Relaxed structures: Im-3m Ta(100) on P-6m2 WC(10-10)

4 cells of Ta(100) on 5 of WC(10-10), with [010] along [1-21-6]; the film is strained by −1.4% and −3.9% in the plane and +3.8% along its normal. The learned potential PET-MAD placed the film on the substrate, for up to three pairs of terminations. DFT then relaxed up to 6 Å on each side of the interface, with the rest of the substrate held and the rest of the film rigid, and the same atoms of each slab alone.

The strained slab of Im-3m Ta(100) alone (Ta28), relaxed in r2SCAN+rVV10:
28
Lattice="-5.6658 2.9049 0 -2.8329 -5.8098 0 0 0 23.04" pbc="T T F"
Ta -4.97 -4.348 6.559
Ta -7.801 -2.898 6.559
Ta -3.552 -1.446 6.559
Ta -6.386 0.01 6.559
Ta -2.844 -3.624 8.109
Ta -5.677 -2.17 8.109
Ta -1.428 -0.717 8.109
Ta -4.26 0.734 8.109
Ta -4.968 -4.349 9.79
Ta -7.801 -2.898 9.79
Ta -3.552 -1.445 9.79
Ta -6.385 0.008 9.79
Ta -2.843 -3.624 11.518
Ta -5.676 -2.171 11.518
Ta -1.427 -0.719 11.518
Ta -4.26 0.734 11.518
Ta -4.97 -4.351 13.246
Ta -7.803 -2.898 13.246
Ta -3.554 -1.446 13.246
Ta -6.386 0.007 13.246
Ta -2.847 -3.625 14.954
Ta -5.679 -2.172 14.954
Ta -1.43 -0.72 14.954
Ta -4.263 0.733 14.954
Ta -4.972 -4.349 16.481
Ta -7.805 -2.897 16.481
Ta -3.556 -1.444 16.481
Ta -6.389 0.008 16.481
